Relaxed crystal structures

RuBe2Zn (P4/mmm), relaxed in r2SCAN:
{"group": "P4/mmm", "cell": {"a": 3.748, "c": 3.011}, "sites": [["Ru", "1a", 0, 0, 0], ["Zn", "1c", 0.5, 0.5, 0], ["Be", "2e", 0, 0.5, 0.5]]}

NiCu2Zn (P4/mmm), relaxed in OFR2:
{"group": "P4/mmm", "cell": {"a": 3.531, "c": 3.64}, "sites": [["Ni", "1a", 0, 0, 0], ["Cu", "2e", 0, 0.5, 0.5], ["Zn", "1c", 0.5, 0.5, 0]]}

ErPt2Cu (P4/mmm), relaxed in r2SCAN:
{"group": "P4/mmm", "cell": {"a": 4.095, "c": 3.882}, "sites": [["Er", "1a", 0, 0, 0], ["Pt", "2e", 0, 0.5, 0.5], ["Cu", "1c", 0.5, 0.5, 0]]}

Cu2PtGa (P4/mmm), relaxed in r2SCAN:
{"group": "P4/mmm", "cell": {"a": 3.701, "c": 3.836}, "sites": [["Cu", "2e", 0, 0.5, 0.5], ["Pt", "1a", 0, 0, 0], ["Ga", "1c", 0.5, 0.5, 0]]}
